Relaxed structures from a DFT study of SiH2Cl adsorbed on Si-terminated CoSi2(111) precovered with 16.1 Si per nm²

They can include metastable forms and reference structures, such as a clean host or a free molecule. Learned potentials proposed many of the starting structures, and made any amorphous part.

A slab (ClCo36H2Si91), relaxed in rev-vdW-DF2 with the first 54 atoms held:
130
Lattice="11.3475 0 0 -5.6737 9.8272 0 0 0 30" pbc="T T F"
Si 0 2.184 6
Si 3.783 2.184 6
Si 7.565 2.184 6
Si -1.891 5.46 6
Si 1.891 5.46 6
Si 5.674 5.46 6
Si -3.782 8.735 6
Si 0 8.735 6
Si 3.783 8.735 6
Co 1.891 1.092 6.772
Co 5.674 1.092 6.772
Co 9.456 1.092 6.772
Co 0 4.368 6.772
Co 3.783 4.368 6.772
Co 7.565 4.368 6.772
Co -1.891 7.643 6.772
Co 1.891 7.643 6.772
Co 5.674 7.643 6.772
Si 0 0 7.544
Si 3.783 0 7.544
Si 7.565 0 7.544
Si -1.891 3.276 7.544
Si 1.891 3.276 7.544
Si 5.674 3.276 7.544
Si -3.783 6.552 7.544
Si 0 6.552 7.544
Si 3.783 6.552 7.544
Si 1.891 1.092 9.088
Si 5.674 1.092 9.088
Si 9.456 1.092 9.088
Si 0 4.368 9.088
Si 3.783 4.368 9.088
Si 7.565 4.368 9.088
Si -1.891 7.643 9.088
Si 1.891 7.643 9.088
Si 5.674 7.643 9.088
Co 0 0 9.861
Co 3.783 0 9.861
Co 7.565 0 9.861
Co -1.891 3.276 9.861
Co 1.891 3.276 9.861
Co 5.674 3.276 9.861
Co -3.783 6.552 9.861
Co 0 6.552 9.861
Co 3.783 6.552 9.861
Si 0 2.184 10.633
Si 3.783 2.184 10.633
Si 7.565 2.184 10.633
Si -1.891 5.46 10.633
Si 1.891 5.46 10.633
Si 5.674 5.46 10.633
Si -3.782 8.735 10.633
Si 0 8.735 10.633
Si 3.783 8.735 10.633
Si -1.859 3.257 12.181
Si 1.924 3.255 12.183
Si 5.707 3.256 12.183
Si -3.749 6.533 12.183
Si 0.032 6.533 12.183
Si 3.817 6.532 12.188
Si -5.639 9.809 12.184
Si -1.86 9.809 12.186
Si 1.923 9.809 12.183
Co 0.029 2.167 12.946
Co 7.594 2.167 12.947
Co -1.862 5.443 12.947
Co 1.921 5.442 12.942
Co 5.703 5.443 12.947
Co 0.028 8.719 12.947
Co 3.813 8.719 12.942
Co 3.811 2.17 12.952
Co -3.756 8.719 12.952
Si 1.914 1.079 13.715
Si 5.697 1.08 13.711
Si 9.48 1.084 13.705
Si 0.02 4.352 13.705
Si 3.806 4.351 13.714
Si 7.593 4.352 13.706
Si -1.868 7.63 13.711
Si 1.911 7.633 13.706
Si 5.7 7.632 13.714
Si 0.025 2.17 15.248
Si 7.59 2.17 15.248
Si -1.866 5.446 15.248
Si 1.895 5.43 15.23
Si 5.722 5.432 15.236
Si 0.023 8.723 15.247
Si 3.81 8.748 15.23
Si 3.807 2.17 15.254
Si -3.758 8.722 15.254
Co 1.913 1.08 16.058
Co 5.698 1.078 16.053
Co 9.481 1.079 16.054
Co 0.024 4.354 16.054
Co 3.806 4.361 16.073
Co 7.591 4.353 16.055
Co -1.866 7.63 16.052
Co 1.917 7.629 16.056
Co 5.692 7.627 16.073
Si 3.8 6.542 16.557
Si -1.868 3.263 16.778
Si 1.909 3.263 16.786
Si 5.7 3.262 16.784
Si -3.756 6.537 16.784
Si 0.02 6.537 16.777
Si -5.653 9.819 16.786
Si -1.87 9.816 16.78
Si 1.914 9.819 16.777
Si 1.918 1.077 18.384
Si 5.697 1.073 18.377
Si 9.482 1.082 18.376
Si 3.808 4.333 18.398
Si 0.022 4.352 18.376
Si 7.594 4.352 18.38
Si -1.862 7.634 18.377
Si 1.904 7.637 18.376
Si 5.717 7.641 18.398
Si 3.808 6.538 19.329
Si 0.027 0.001 19.424
Si 5.711 3.247 19.416
Si -1.865 3.262 19.421
Si 1.904 3.254 19.423
Si -3.737 6.535 19.415
Si 0.016 6.534 19.416
Si -1.865 9.813 19.422
Si 1.915 9.824 19.416
Si 3.697 6.599 21.683
H 2.494 5.863 22.167
H 3.677 8.009 22.167
Cl 5.384 5.669 22.46

A slab (ClCo36H2Si91), relaxed in rev-vdW-DF2 with the first 54 atoms held:
130
Lattice="11.3475 0 0 -5.6737 9.8272 0 0 0 30" pbc="T T F"
Si 0 2.184 6
Si 3.783 2.184 6
Si 7.565 2.184 6
Si -1.891 5.46 6
Si 1.891 5.46 6
Si 5.674 5.46 6
Si -3.782 8.735 6
Si 0 8.735 6
Si 3.783 8.735 6
Co 1.891 1.092 6.772
Co 5.674 1.092 6.772
Co 9.456 1.092 6.772
Co 0 4.368 6.772
Co 3.783 4.368 6.772
Co 7.565 4.368 6.772
Co -1.891 7.643 6.772
Co 1.891 7.643 6.772
Co 5.674 7.643 6.772
Si 0 0 7.544
Si 3.783 0 7.544
Si 7.565 0 7.544
Si -1.891 3.276 7.544
Si 1.891 3.276 7.544
Si 5.674 3.276 7.544
Si -3.783 6.552 7.544
Si 0 6.552 7.544
Si 3.783 6.552 7.544
Si 1.891 1.092 9.088
Si 5.674 1.092 9.088
Si 9.456 1.092 9.088
Si 0 4.368 9.088
Si 3.783 4.368 9.088
Si 7.565 4.368 9.088
Si -1.891 7.643 9.088
Si 1.891 7.643 9.088
Si 5.674 7.643 9.088
Co 0 0 9.861
Co 3.783 0 9.861
Co 7.565 0 9.861
Co -1.891 3.276 9.861
Co 1.891 3.276 9.861
Co 5.674 3.276 9.861
Co -3.783 6.552 9.861
Co 0 6.552 9.861
Co 3.783 6.552 9.861
Si 0 2.184 10.633
Si 3.783 2.184 10.633
Si 7.565 2.184 10.633
Si -1.891 5.46 10.633
Si 1.891 5.46 10.633
Si 5.674 5.46 10.633
Si -3.782 8.735 10.633
Si 0 8.735 10.633
Si 3.783 8.735 10.633
Si -1.86 3.258 12.183
Si 1.925 3.256 12.187
Si 5.706 3.258 12.184
Si -3.751 6.536 12.186
Si 0.03 6.534 12.183
Si 3.816 6.534 12.184
Si -5.641 9.807 12.183
Si -1.86 9.807 12.183
Si 1.922 9.809 12.181
Co 0.03 2.167 12.944
Co 3.81 2.166 12.945
Co 7.593 2.169 12.947
Co -1.865 5.444 12.95
Co 1.919 5.444 12.94
Co 0.027 8.719 12.947
Co 3.811 8.719 12.946
Co 5.701 5.444 12.95
Co -3.755 8.722 12.955
Si 1.913 1.076 13.718
Si 5.7 1.077 13.705
Si 9.475 1.077 13.705
Si 0.018 4.357 13.706
Si 3.808 4.357 13.708
Si 7.587 4.355 13.714
Si -1.869 7.632 13.715
Si 1.914 7.636 13.704
Si 5.696 7.631 13.715
Si 0.002 2.155 15.232
Si 3.828 2.156 15.234
Si 7.588 2.171 15.247
Si 1.916 5.473 15.227
Si 0.022 8.723 15.248
Si 3.806 8.723 15.247
Si -1.872 5.448 15.251
Si 5.699 5.447 15.252
Si -3.76 8.723 15.259
Co 1.913 1.088 16.081
Co 5.697 1.079 16.052
Co 9.477 1.08 16.052
Co 0.024 4.355 16.056
Co 3.801 4.354 16.061
Co 7.586 4.353 16.06
Co -1.868 7.631 16.059
Co 1.913 7.631 16.051
Co 5.693 7.631 16.058
Si 1.909 3.271 16.559
Si -1.873 3.262 16.78
Si 5.694 3.262 16.782
Si -3.763 6.54 16.785
Si 0.022 6.543 16.779
Si 3.8 6.543 16.781
Si -5.66 9.814 16.788
Si -1.866 9.815 16.789
Si 1.911 9.816 16.776
Si 1.914 1.055 18.408
Si 5.701 1.076 18.375
Si 9.476 1.076 18.375
Si 0.011 4.36 18.374
Si 3.823 4.363 18.379
Si 7.589 4.354 18.387
Si -1.868 7.624 18.385
Si 1.915 7.633 18.373
Si 5.697 7.625 18.385
Si 1.917 3.265 19.326
Si -1.873 3.255 19.419
Si 5.705 3.256 19.421
Si -3.76 6.536 19.425
Si 0.027 6.544 19.419
Si 3.803 6.545 19.42
Si -1.852 9.8 19.422
Si 1.915 9.812 19.419
Si 5.681 9.802 19.422
Si 1.905 3.439 21.68
H 0.669 4.14 22.132
H 3.123 4.163 22.146
Cl 1.921 1.54 22.515

A slab (ClCo36H2Si91), relaxed in rev-vdW-DF2 with the first 54 atoms held:
130
Lattice="11.3475 0 0 -5.6737 9.8272 0 0 0 30" pbc="T T F"
Si 0 2.184 6
Si 3.783 2.184 6
Si 7.565 2.184 6
Si -1.891 5.46 6
Si 1.891 5.46 6
Si 5.674 5.46 6
Si -3.782 8.735 6
Si 0 8.735 6
Si 3.783 8.735 6
Co 1.891 1.092 6.772
Co 5.674 1.092 6.772
Co 9.456 1.092 6.772
Co 0 4.368 6.772
Co 3.783 4.368 6.772
Co 7.565 4.368 6.772
Co -1.891 7.643 6.772
Co 1.891 7.643 6.772
Co 5.674 7.643 6.772
Si 0 0 7.544
Si 3.783 0 7.544
Si 7.565 0 7.544
Si -1.891 3.276 7.544
Si 1.891 3.276 7.544
Si 5.674 3.276 7.544
Si -3.783 6.552 7.544
Si 0 6.552 7.544
Si 3.783 6.552 7.544
Si 1.891 1.092 9.088
Si 5.674 1.092 9.088
Si 9.456 1.092 9.088
Si 0 4.368 9.088
Si 3.783 4.368 9.088
Si 7.565 4.368 9.088
Si -1.891 7.643 9.088
Si 1.891 7.643 9.088
Si 5.674 7.643 9.088
Co 0 0 9.861
Co 3.783 0 9.861
Co 7.565 0 9.861
Co -1.891 3.276 9.861
Co 1.891 3.276 9.861
Co 5.674 3.276 9.861
Co -3.783 6.552 9.861
Co 0 6.552 9.861
Co 3.783 6.552 9.861
Si 0 2.184 10.633
Si 3.783 2.184 10.633
Si 7.565 2.184 10.633
Si -1.891 5.46 10.633
Si 1.891 5.46 10.633
Si 5.674 5.46 10.633
Si -3.782 8.735 10.633
Si 0 8.735 10.633
Si 3.783 8.735 10.633
Si -1.857 3.259 12.184
Si 1.922 3.26 12.186
Si 5.703 3.259 12.183
Si -3.751 6.534 12.181
Si 0.033 6.532 12.183
Si 3.814 6.532 12.183
Si -5.641 9.81 12.184
Si -1.86 9.81 12.183
Si 1.925 9.808 12.187
Co 3.809 2.169 12.949
Co 7.593 2.168 12.94
Co -1.863 5.444 12.946
Co 5.701 5.444 12.947
Co -3.754 8.721 12.947
Co 0.03 8.719 12.944
Co 3.81 8.719 12.945
Co 0.027 2.169 12.951
Co 1.919 5.447 12.956
Si 1.913 1.08 13.714
Si 5.691 1.083 13.706
Si 9.482 1.082 13.709
Si 0.022 4.356 13.715
Si 3.805 4.357 13.714
Si 7.587 4.361 13.704
Si -1.872 7.629 13.705
Si 1.913 7.628 13.718
Si 5.7 7.629 13.705
Si 7.59 2.199 15.227
Si -1.867 5.448 15.248
Si 5.697 5.448 15.248
Si -3.758 8.723 15.247
Si 0.002 8.708 15.232
Si 3.829 8.709 15.234
Si 0.026 2.173 15.252
Si 3.802 2.173 15.251
Si 1.915 5.449 15.259
Co 1.913 1.079 16.059
Co 5.698 1.08 16.055
Co 9.475 1.079 16.061
Co 0.021 4.357 16.059
Co 3.806 4.356 16.059
Co 7.587 4.357 16.051
Co -1.869 7.632 16.052
Co 1.914 7.641 16.082
Co 5.698 7.632 16.052
Si 1.909 9.824 16.559
Si -1.873 3.269 16.781
Si 1.911 3.265 16.785
Si 5.696 3.268 16.779
Si -3.762 6.541 16.776
Si 0.015 6.54 16.789
Si 3.808 6.54 16.789
Si -5.653 9.815 16.782
Si -1.872 9.815 16.78
Si 1.915 1.08 18.386
Si 5.685 1.087 18.373
Si 9.496 1.089 18.38
Si 3.806 4.35 18.385
Si 0.024 4.352 18.386
Si 7.588 4.359 18.373
Si -1.871 7.629 18.375
Si 1.914 7.608 18.409
Si 5.701 7.629 18.376
Si 1.917 9.819 19.325
Si -1.871 3.272 19.419
Si 1.914 3.262 19.425
Si 5.701 3.27 19.419
Si -3.759 6.538 19.419
Si 0.007 6.529 19.423
Si 3.822 6.526 19.422
Si -5.643 9.809 19.422
Si -1.873 9.809 19.418
Si 7.56 0.184 21.677
H 6.294 0.84 22.112
H 8.746 0.956 22.142
Cl 1.965 8.121 22.529
